Relaxed structures: P213 CoSi(100) on Pbam PbZrO3(001)

4 cells of CoSi(100) on 1 of PbZrO3(001), with [011] along [100]; the film is strained by −4.6% and −5.0% in the plane and +4.8% along its normal. The learned potential PET-MAD placed the film on the substrate, for up to three pairs of terminations. DFT then relaxed up to 6 Å on each side of the interface, with the rest of the substrate held and the rest of the film rigid, and the same atoms of each slab alone.

The interface (48 Co, 72 O, 24 Pb, 48 Si and 24 Zr atoms), relaxed in r2SCAN+rVV10:
216
Lattice="5.8805 0 0 0 11.8044 0 0 0 50.4" pbc="T T F"
Pb 1.123 1.361 6.774
Pb 4.069 4.543 6.782
Pb 1.805 7.257 6.789
Pb 4.75 10.448 6.788
O 4.814 0.945 6.912
O 1.878 4.953 6.913
O 3.997 6.843 6.915
O 1.06 10.867 6.914
O 0.334 2.697 8.594
O 3.272 3.201 8.592
O 2.614 8.608 8.594
O 5.556 9.095 8.588
Zr 4.384 1.483 8.879
Zr 1.443 4.419 8.879
O 5.875 5.896 8.947
Zr 4.435 7.383 8.878
Zr 1.496 10.324 8.879
O 2.944 11.802 8.95
O 2.935 5.903 9.417
O 5.878 11.8 9.418
O 4.551 1.85 10.942
O 1.608 4.05 10.942
O 4.275 7.749 10.941
O 1.337 9.956 10.942
Pb 1.174 1.439 10.953
Pb 4.113 4.468 10.954
Pb 1.763 7.347 10.956
Pb 4.701 10.369 10.956
O 0 0 12.605
O 2.94 5.902 12.605
O 2.94 0 12.812
O 0 5.902 12.812
Zr 4.36 1.469 12.993
Zr 1.42 4.433 12.993
Zr 4.46 7.371 12.993
Zr 1.52 10.335 12.993
O 0.182 2.816 13.258
O 3.122 3.086 13.258
O 2.759 8.718 13.258
O 5.699 8.989 13.258
O 4.705 1.11 15.044
Pb 1.231 1.52 15.044
Pb 4.172 4.382 15.044
O 1.764 4.792 15.044
O 4.116 7.013 15.044
Pb 1.709 7.422 15.044
Pb 4.649 10.284 15.044
O 1.176 10.694 15.044
O 0.182 2.816 16.83
O 3.122 3.086 16.83
O 2.759 8.718 16.83
O 5.699 8.989 16.83
Zr 4.36 1.469 17.095
Zr 1.42 4.433 17.095
Zr 4.46 7.371 17.095
Zr 1.52 10.335 17.095
O 2.94 0 17.276
O 0 5.902 17.276
O 0 0 17.483
O 2.94 5.902 17.483
Pb 1.189 1.45 19.141
O 4.562 1.858 19.141
O 1.622 4.045 19.141
Pb 4.129 4.452 19.141
Pb 1.752 7.352 19.141
O 4.259 7.76 19.141
O 1.319 9.947 19.141
Pb 4.692 10.354 19.141
O 0 0 20.798
O 2.94 5.902 20.798
O 2.94 0 21.005
O 0 5.902 21.005
Zr 4.36 1.469 21.186
Zr 1.42 4.433 21.186
Zr 4.46 7.371 21.186
Zr 1.52 10.335 21.186
O 0.182 2.816 21.451
O 3.122 3.086 21.451
O 2.759 8.718 21.451
O 5.699 8.989 21.451
O 4.705 1.11 23.237
Pb 1.231 1.52 23.237
Pb 4.172 4.382 23.237
O 1.764 4.792 23.237
O 4.116 7.013 23.237
Pb 1.709 7.422 23.237
Pb 4.649 10.284 23.237
O 1.176 10.694 23.237
O 0.172 2.849 24.974
O 5.676 9.002 25.015
O 3.121 3.084 25.105
O 2.764 8.739 25.087
Zr 4.396 1.45 25.287
Zr 1.479 4.436 25.295
Zr 4.442 7.332 25.292
Zr 1.504 10.345 25.282
O 0.004 5.901 25.408
O 2.923 0.028 25.481
O 0.035 0.042 25.631
O 2.891 5.956 25.68
Pb 1.301 1.431 27.278
O 4.674 1.868 27.341
Pb 1.622 7.304 27.298
O 4.517 7.731 27.338
O 1.205 9.988 27.336
Pb 4.663 10.175 27.325
O 1.186 4.115 27.351
Pb 4.57 4.301 27.431
O 2.949 11.789 28.837
O 2.935 5.909 28.88
O 0.091 0.131 29.246
Zr 4.329 1.364 29.343
O 2.863 2.903 29.326
O 0.07 6.008 29.283
O 2.822 8.764 29.339
Zr 1.588 10.363 29.336
Zr 1.563 4.455 29.36
Zr 4.378 7.302 29.36
O 5.581 3.254 29.601
O 5.576 9.166 29.583
Si 5.154 3.702 31.214
Si 5.153 9.613 31.202
Co 2.998 2.807 31.295
Co 0.129 5.823 31.299
Co 2.995 8.703 31.302
Co 0.132 11.733 31.276
Si 2.167 0.789 31.523
Si 2.168 6.686 31.529
Si 4.588 1.421 32.191
Si 1.64 4.35 32.203
Si 4.586 7.325 32.203
Si 1.636 10.255 32.19
Co 3.701 5.198 32.286
Co 3.7 11.102 32.274
Co 0.717 2.289 32.404
Co 0.714 8.193 32.402
Co 2.835 1.432 33.622
Si 3.673 3.468 33.65
Co 5.766 4.383 33.602
Co 2.832 7.335 33.628
Si 3.671 9.373 33.644
Co 5.766 10.287 33.596
Si 0.721 0.507 33.682
Si 0.72 6.41 33.685
Si 1.308 2.907 34.539
Si 4.255 5.84 34.513
Si 1.307 8.812 34.537
Si 4.256 11.741 34.508
Co 5.14 2.059 34.586
Co 2.21 5.004 34.585
Co 5.138 7.963 34.586
Co 2.211 10.907 34.582
Co 3.082 2.921 35.909
Co 0.138 5.871 35.915
Co 3.081 8.824 35.908
Co 0.137 11.773 35.913
Si 2.235 0.873 35.967
Si 5.173 3.826 35.968
Si 2.235 6.776 35.968
Si 5.173 9.729 35.967
Si 4.592 1.457 36.816
Si 1.651 4.408 36.816
Si 4.592 7.359 36.816
Si 1.651 10.31 36.816
Co 0.759 2.297 36.873
Co 3.7 5.248 36.873
Co 0.759 8.199 36.873
Co 3.7 11.15 36.873
Co 2.828 1.43 38.2
Co 5.768 4.381 38.2
Co 2.828 7.332 38.2
Co 5.768 10.283 38.2
Si 0.725 0.534 38.26
Si 3.665 3.486 38.26
Si 0.725 6.437 38.26
Si 3.665 9.388 38.26
Co 5.142 2.051 39.148
Si 1.302 2.899 39.097
Co 2.202 5.002 39.148
Si 4.242 5.85 39.097
Co 5.142 7.953 39.148
Si 1.302 8.802 39.097
Co 2.202 10.904 39.148
Si 4.242 11.753 39.097
Co 3.066 2.923 40.445
Co 0.126 5.874 40.445
Co 3.066 8.825 40.445
Co 0.126 11.777 40.445
Si 2.226 0.871 40.521
Si 5.166 3.822 40.521
Si 2.226 6.773 40.521
Si 5.166 9.724 40.521
Si 4.599 1.454 41.395
Co 0.751 2.303 41.369
Si 1.659 4.405 41.395
Co 3.692 5.254 41.369
Si 4.599 7.356 41.395
Co 0.751 8.205 41.369
Si 1.659 10.307 41.395
Co 3.692 11.156 41.369
Co 2.791 1.462 42.666
Co 5.731 4.413 42.666
Co 2.791 7.364 42.666
Co 5.731 10.316 42.666
Si 0.709 0.562 42.904
Si 3.649 3.513 42.904
Si 0.709 6.464 42.904
Si 3.649 9.415 42.904
Co 5.161 2.068 43.583
Co 2.221 5.019 43.583
Co 5.161 7.97 43.583
Co 2.221 10.921 43.583
Si 4.261 0.015 43.662
Si 1.321 2.966 43.662
Si 4.261 5.917 43.662
Si 1.321 8.868 43.662

The strained slab of P213 CoSi(100) alone (48 Co and 48 Si atoms), relaxed in r2SCAN+rVV10:
96
Lattice="5.8805 0 0 0 11.8044 0 0 0 25.6" pbc="T T F"
Si 2.178 0.784 6.651
Co 3.071 2.83 6.698
Si 5.118 3.735 6.651
Co 0.131 5.781 6.698
Si 2.178 6.686 6.651
Co 3.071 8.732 6.698
Si 5.118 9.637 6.651
Co 0.131 11.683 6.698
Si 4.577 1.392 7.401
Si 1.637 4.343 7.402
Si 4.577 7.295 7.402
Si 1.637 10.246 7.401
Co 0.731 2.26 7.616
Co 3.672 5.211 7.616
Co 0.731 8.162 7.616
Co 3.672 11.113 7.616
Si 0.738 0.453 8.915
Co 2.834 1.36 8.905
Si 3.678 3.404 8.915
Co 5.774 4.311 8.906
Si 0.738 6.355 8.915
Co 2.834 7.263 8.905
Si 3.678 9.306 8.915
Co 5.774 10.214 8.905
Si 1.326 2.839 9.79
Si 4.266 5.79 9.79
Si 1.326 8.741 9.79
Si 4.266 11.692 9.79
Co 5.158 1.997 9.851
Co 2.218 4.948 9.851
Co 5.158 7.899 9.851
Co 2.218 10.85 9.851
Si 2.252 0.819 11.227
Co 3.097 2.865 11.172
Si 5.192 3.77 11.227
Co 0.157 5.816 11.172
Si 2.252 6.721 11.227
Co 3.097 8.767 11.172
Si 5.192 9.672 11.227
Co 0.157 11.719 11.172
Si 4.608 1.4 12.079
Co 0.776 2.239 12.137
Si 1.668 4.351 12.079
Co 3.717 5.191 12.137
Si 4.608 7.302 12.079
Co 0.776 8.142 12.137
Si 1.668 10.253 12.079
Co 3.717 11.093 12.137
Si 0.742 0.477 13.524
Co 2.845 1.372 13.464
Si 3.682 3.428 13.524
Co 5.785 4.323 13.464
Si 0.742 6.379 13.524
Co 2.845 7.274 13.464
Si 3.682 9.33 13.524
Co 5.785 10.226 13.464
Co 5.159 1.993 14.411
Si 1.318 2.842 14.361
Co 2.219 4.944 14.411
Si 4.259 5.793 14.361
Co 5.159 7.896 14.411
Si 1.318 8.744 14.361
Co 2.219 10.847 14.411
Si 4.259 11.695 14.361
Co 3.083 2.866 15.708
Co 0.142 5.817 15.708
Co 3.083 8.768 15.708
Co 0.142 11.719 15.708
Si 2.243 0.813 15.785
Si 5.183 3.764 15.785
Si 2.243 6.716 15.785
Si 5.183 9.667 15.785
Co 0.768 2.245 16.633
Co 3.709 5.196 16.633
Co 0.768 8.147 16.633
Co 3.709 11.098 16.633
Si 4.616 1.396 16.659
Si 1.676 4.347 16.659
Si 4.616 7.298 16.659
Si 1.676 10.25 16.659
Co 2.808 1.405 17.93
Co 5.748 4.356 17.93
Co 2.808 7.307 17.93
Co 5.748 10.258 17.93
Si 0.725 0.505 18.168
Si 3.666 3.456 18.168
Si 0.725 6.407 18.168
Si 3.666 9.358 18.168
Co 5.178 2.011 18.847
Co 2.237 4.962 18.847
Co 5.178 7.913 18.847
Co 2.237 10.864 18.847
Si 1.338 2.909 18.926
Si 4.278 5.86 18.926
Si 1.338 8.811 18.926
Si 4.278 11.762 18.926

The interface (48 Co, 72 O, 24 Pb, 48 Si and 24 Zr atoms), relaxed in r2SCAN+rVV10:
216
Lattice="5.8805 0 0 0 11.8044 0 0 0 50.4" pbc="T T F"
Pb 0.816 1.592 6.669
Pb 3.758 4.315 6.668
Pb 1.85 7.668 7.011
O 4.185 7.847 6.973
O 1.24 9.854 6.972
Pb 4.792 10.034 7.005
O 4.606 2.264 7.135
O 1.671 3.641 7.135
O 0.28 0.316 8.562
O 3.228 5.578 8.567
O 0.258 6.092 8.804
O 3.192 11.617 8.8
Zr 4.489 7.271 8.938
Zr 1.544 10.436 8.937
Zr 4.364 1.495 9.072
Zr 1.427 4.406 9.072
O 2.529 8.52 9.078
O 5.467 9.186 9.077
O 2.973 2.888 9.579
O 0.034 3.013 9.576
O 4.12 7.146 11.002
O 1.182 10.557 11.001
O 4.71 1.018 11.081
Pb 1.242 1.542 11.059
Pb 4.179 4.365 11.06
O 1.774 4.884 11.082
Pb 1.685 7.46 11.07
Pb 4.629 10.252 11.072
O 0.182 2.816 12.843
O 3.122 3.086 12.843
O 2.759 8.718 12.843
O 5.699 8.989 12.843
Zr 4.36 1.469 13.109
Zr 1.42 4.433 13.109
Zr 4.46 7.371 13.109
Zr 1.52 10.335 13.109
O 2.94 0 13.289
O 0 5.902 13.289
O 0 0 13.496
O 2.94 5.902 13.496
Pb 1.189 1.45 15.154
O 4.562 1.858 15.154
O 1.622 4.045 15.154
Pb 4.129 4.452 15.154
Pb 1.752 7.352 15.154
O 4.259 7.76 15.154
O 1.319 9.947 15.154
Pb 4.692 10.354 15.154
O 0 0 16.812
O 2.94 5.902 16.812
O 2.94 0 17.019
O 0 5.902 17.019
Zr 4.36 1.469 17.199
Zr 1.42 4.433 17.199
Zr 4.46 7.371 17.199
Zr 1.52 10.335 17.199
O 0.182 2.816 17.464
O 3.122 3.086 17.464
O 2.759 8.718 17.464
O 5.699 8.989 17.464
O 4.705 1.11 19.25
Pb 1.231 1.52 19.25
Pb 4.172 4.382 19.25
O 1.764 4.792 19.25
O 4.116 7.013 19.25
Pb 1.709 7.422 19.25
Pb 4.649 10.284 19.25
O 1.176 10.694 19.25
O 0.182 2.816 21.036
O 3.122 3.086 21.036
O 2.759 8.718 21.036
O 5.699 8.989 21.036
Zr 4.36 1.469 21.301
Zr 1.42 4.433 21.301
Zr 4.46 7.371 21.301
Zr 1.52 10.335 21.301
O 2.94 0 21.482
O 0 5.902 21.482
O 0 0 21.689
O 2.94 5.902 21.689
Pb 1.189 1.45 23.347
O 4.562 1.858 23.347
O 1.622 4.045 23.347
Pb 4.129 4.452 23.347
Pb 1.752 7.352 23.347
O 4.259 7.76 23.347
O 1.319 9.947 23.347
Pb 4.692 10.354 23.347
O 0 0 25.005
O 2.94 5.902 25.005
O 2.904 0.034 25.15
O 0.01 5.9 25.319
Zr 4.403 1.465 25.384
Zr 1.432 4.38 25.396
Zr 4.461 7.385 25.388
Zr 1.541 10.307 25.383
O 3.107 3.083 25.609
O 2.805 8.734 25.618
O 0.108 2.861 25.684
O 5.714 8.998 25.684
Pb 4.312 4.367 27.361
O 1.795 4.782 27.446
O 4.1 7.036 27.449
O 1.468 10.699 27.441
O 4.197 1.152 27.456
Pb 1.68 1.328 27.498
Pb 1.691 7.246 27.46
Pb 4.571 10.25 27.461
O 0.058 2.909 28.963
O 5.857 8.852 28.979
O 3.049 3.063 29.371
Zr 1.428 4.323 29.445
O 5.796 5.82 29.433
O 3.012 8.95 29.372
Zr 4.541 1.511 29.454
Zr 4.508 7.375 29.458
Zr 1.43 10.231 29.47
O 5.765 11.706 29.459
O 2.638 0.294 29.684
O 2.651 6.193 29.714
Si 2.222 0.739 31.311
Si 2.22 6.64 31.325
Co 3.082 2.859 31.393
Co 0.064 5.739 31.404
Co 3.078 8.76 31.399
Co 0.064 11.636 31.416
Si 5.118 3.721 31.638
Si 5.115 9.618 31.635
Si 4.586 1.382 32.308
Si 1.655 4.354 32.3
Si 4.587 7.284 32.305
Si 1.655 10.257 32.311
Co 0.769 2.229 32.389
Co 0.768 8.132 32.392
Co 3.664 5.222 32.514
Co 3.663 11.126 32.511
Co 2.834 1.415 33.709
Co 5.783 4.366 33.734
Co 2.834 7.316 33.709
Co 5.78 10.267 33.736
Si 0.741 0.5 33.756
Si 3.669 3.44 33.793
Si 0.74 6.402 33.757
Si 3.669 9.343 33.792
Si 1.324 2.87 34.62
Si 4.257 5.841 34.648
Si 1.323 8.772 34.621
Si 4.256 11.744 34.647
Co 5.16 2.035 34.693
Co 2.208 4.993 34.696
Co 5.159 7.937 34.693
Co 2.207 10.894 34.696
Co 3.086 2.902 36.024
Co 0.15 5.854 36.018
Co 3.086 8.804 36.024
Co 0.149 11.757 36.018
Si 2.241 0.857 36.077
Si 5.184 3.806 36.077
Si 2.241 6.759 36.077
Si 5.183 9.708 36.077
Si 4.6 1.439 36.925
Si 1.66 4.39 36.925
Si 4.6 7.341 36.925
Si 1.66 10.292 36.925
Co 0.768 2.279 36.983
Co 3.708 5.23 36.983
Co 0.768 8.181 36.983
Co 3.708 11.132 36.983
Co 2.837 1.411 38.31
Co 5.777 4.362 38.31
Co 2.837 7.314 38.31
Co 5.777 10.265 38.31
Si 0.733 0.516 38.37
Si 3.674 3.467 38.37
Si 0.733 6.418 38.37
Si 3.674 9.369 38.37
Si 1.31 2.881 39.207
Si 4.25 5.832 39.207
Si 1.31 8.783 39.207
Si 4.25 11.734 39.207
Co 5.151 2.032 39.257
Co 2.211 4.983 39.257
Co 5.151 7.935 39.257
Co 2.211 10.886 39.257
Si 2.234 0.853 40.631
Co 3.074 2.905 40.554
Si 5.175 3.804 40.631
Co 0.134 5.856 40.554
Si 2.234 6.755 40.631
Co 3.074 8.807 40.554
Si 5.175 9.706 40.631
Co 0.134 11.758 40.554
Si 4.608 1.435 41.505
Co 0.76 2.284 41.479
Si 1.667 4.386 41.505
Co 3.7 5.235 41.479
Si 4.608 7.338 41.505
Co 0.76 8.187 41.479
Si 1.667 10.289 41.505
Co 3.7 11.138 41.479
Co 2.799 1.444 42.776
Co 5.74 4.395 42.776
Co 2.799 7.346 42.776
Co 5.74 10.297 42.776
Si 0.717 0.544 43.014
Si 3.657 3.495 43.014
Si 0.717 6.446 43.014
Si 3.657 9.397 43.014
Co 5.169 2.05 43.693
Co 2.229 5.001 43.693
Co 5.169 7.952 43.693
Co 2.229 10.903 43.693
Si 1.33 2.947 43.772
Si 4.27 5.899 43.772
Si 1.33 8.85 43.772
Si 4.27 11.801 43.772

The interface (48 Co, 72 O, 24 Pb, 48 Si and 24 Zr atoms), relaxed in r2SCAN+rVV10:
216
Lattice="5.8805 0 0 0 11.8044 0 0 0 50.4" pbc="T T F"
O 0.055 2.835 6.83
O 2.994 3.064 6.831
O 2.888 8.742 6.828
O 5.832 8.959 6.818
O 2.938 0.002 7.104
Zr 4.312 1.585 7.131
Zr 1.372 4.317 7.133
O 5.872 5.895 7.11
Zr 4.505 7.492 7.131
Zr 1.564 10.216 7.134
O 2.937 5.903 7.414
O 0.001 11.802 7.414
Pb 1.255 1.322 8.93
Pb 4.201 4.589 8.926
Pb 1.68 7.224 8.938
Pb 4.617 10.495 8.945
O 4.401 1.775 9.071
O 1.453 4.12 9.072
O 4.426 7.681 9.072
O 1.484 10.019 9.073
O 0.002 0 10.669
O 2.937 5.905 10.666
O 5.878 5.901 11.007
O 2.945 11.802 11.005
Zr 4.368 1.481 11.148
Zr 1.427 4.426 11.147
Zr 4.452 7.381 11.147
Zr 1.513 10.328 11.147
O 0.182 2.816 11.404
O 3.122 3.086 11.404
O 2.759 8.718 11.404
O 5.699 8.989 11.404
O 4.705 1.11 13.19
Pb 1.231 1.52 13.19
Pb 4.172 4.382 13.19
O 1.764 4.792 13.19
O 4.116 7.013 13.19
Pb 1.709 7.422 13.19
Pb 4.649 10.284 13.19
O 1.176 10.694 13.19
O 0.182 2.816 14.976
O 3.122 3.086 14.976
O 2.759 8.718 14.976
O 5.699 8.989 14.976
Zr 4.36 1.469 15.241
Zr 1.42 4.433 15.241
Zr 4.46 7.371 15.241
Zr 1.52 10.335 15.241
O 2.94 0 15.422
O 0 5.902 15.422
O 0 0 15.629
O 2.94 5.902 15.629
Pb 1.189 1.45 17.287
O 4.562 1.858 17.287
O 1.622 4.045 17.287
Pb 4.129 4.452 17.287
Pb 1.752 7.352 17.287
O 4.259 7.76 17.287
O 1.319 9.947 17.287
Pb 4.692 10.354 17.287
O 0 0 18.945
O 2.94 5.902 18.945
O 2.94 0 19.152
O 0 5.902 19.152
Zr 4.36 1.469 19.332
Zr 1.42 4.433 19.332
Zr 4.46 7.371 19.332
Zr 1.52 10.335 19.332
O 0.182 2.816 19.597
O 3.122 3.086 19.597
O 2.759 8.718 19.597
O 5.699 8.989 19.597
O 4.705 1.11 21.383
Pb 1.231 1.52 21.383
Pb 4.172 4.382 21.383
O 1.764 4.792 21.383
O 4.116 7.013 21.383
Pb 1.709 7.422 21.383
Pb 4.649 10.284 21.383
O 1.176 10.694 21.383
O 0.182 2.816 23.169
O 3.122 3.086 23.169
O 2.759 8.718 23.169
O 5.699 8.989 23.169
Zr 4.36 1.469 23.434
Zr 1.42 4.433 23.434
Zr 4.46 7.371 23.434
Zr 1.52 10.335 23.434
O 2.94 0 23.615
O 0 5.902 23.615
O 0 0 23.822
O 2.94 5.902 23.822
Pb 1.28 1.368 25.473
O 4.445 1.835 25.481
O 1.622 4.083 25.483
Pb 4.154 4.401 25.473
Pb 1.711 7.298 25.482
O 4.312 7.727 25.483
O 1.347 10.004 25.484
Pb 4.69 10.292 25.499
O 0.009 0.057 27.187
O 2.911 5.96 27.203
O 2.839 0.093 27.266
O 0.064 5.974 27.254
Zr 4.365 1.472 27.496
Zr 1.421 4.407 27.502
Zr 4.465 7.368 27.507
Zr 1.524 10.311 27.513
O 5.805 3.033 27.646
O 5.735 9.018 27.626
O 2.988 3.024 27.721
O 2.919 8.844 27.697
Pb 4.397 4.377 29.326
Pb 4.439 10.288 29.34
Pb 1.448 1.479 29.446
Pb 1.481 7.384 29.451
O 1.439 4.486 29.735
O 1.406 10.395 29.725
O 4.44 1.355 29.754
O 4.437 7.265 29.751
Si 3.902 0.749 31.299
Co 4.794 2.831 31.346
Si 0.954 3.742 31.261
Si 3.911 6.652 31.298
Si 0.952 9.645 31.264
Co 1.85 5.78 31.418
Co 4.795 8.734 31.352
Co 1.842 11.684 31.425
Si 3.38 4.334 32.235
Si 3.374 10.237 32.232
Si 0.43 1.392 32.262
Co 2.462 2.263 32.278
Co 5.404 5.202 32.338
Si 0.431 7.292 32.261
Co 2.463 8.162 32.274
Co 5.399 11.104 32.338
Si 2.437 0.468 33.648
Co 4.521 1.379 33.593
Co 1.59 4.32 33.599
Si 2.438 6.371 33.648
Co 4.522 7.28 33.594
Co 1.587 10.221 33.6
Si 5.382 3.414 33.655
Si 5.38 9.316 33.655
Si 3.026 2.853 34.513
Si 0.086 5.804 34.523
Si 3.025 8.755 34.512
Si 0.085 11.707 34.523
Co 0.985 2.007 34.563
Co 3.922 4.962 34.565
Co 0.985 7.908 34.563
Co 3.92 10.864 34.565
Co 4.795 2.874 35.896
Co 1.856 5.827 35.896
Co 4.794 8.777 35.895
Co 1.856 11.73 35.895
Si 3.948 0.828 35.96
Si 1.009 3.779 35.958
Si 3.949 6.73 35.96
Si 1.009 9.681 35.957
Si 0.425 1.41 36.804
Si 3.365 4.361 36.804
Si 0.425 7.312 36.804
Si 3.365 10.263 36.804
Co 2.473 2.25 36.861
Co 5.413 5.201 36.861
Co 2.473 8.152 36.861
Co 5.413 11.103 36.861
Si 2.439 0.487 38.248
Co 4.542 1.383 38.189
Si 5.379 3.438 38.248
Co 1.602 4.334 38.189
Si 2.439 6.39 38.248
Co 4.542 7.285 38.189
Si 5.379 9.341 38.248
Co 1.602 10.236 38.189
Co 0.976 2.004 39.136
Si 3.015 2.852 39.086
Co 3.916 4.955 39.136
Si 0.075 5.803 39.086
Co 0.976 7.906 39.136
Si 3.015 8.754 39.086
Co 3.916 10.857 39.136
Si 0.075 11.706 39.086
Co 4.78 2.876 40.433
Co 1.839 5.827 40.433
Co 4.78 8.778 40.433
Co 1.839 11.729 40.433
Si 3.94 0.824 40.509
Si 1 3.775 40.509
Si 3.94 6.726 40.509
Si 1 9.677 40.509
Si 0.432 1.407 41.383
Co 2.465 2.256 41.358
Si 3.373 4.358 41.383
Co 5.406 5.207 41.358
Si 0.432 7.309 41.383
Co 2.465 8.158 41.358
Si 3.373 10.26 41.383
Co 5.406 11.109 41.358
Co 4.505 1.415 42.655
Co 1.564 4.366 42.655
Co 4.505 7.317 42.655
Co 1.564 10.268 42.655
Si 2.422 0.515 42.893
Si 5.363 3.466 42.893
Si 2.422 6.417 42.893
Si 5.363 9.368 42.893
Co 0.994 2.021 43.571
Co 3.934 4.972 43.571
Co 0.994 7.923 43.571
Co 3.934 10.874 43.571
Si 3.035 2.919 43.65
Si 0.095 5.87 43.65
Si 3.035 8.821 43.65
Si 0.095 11.772 43.65
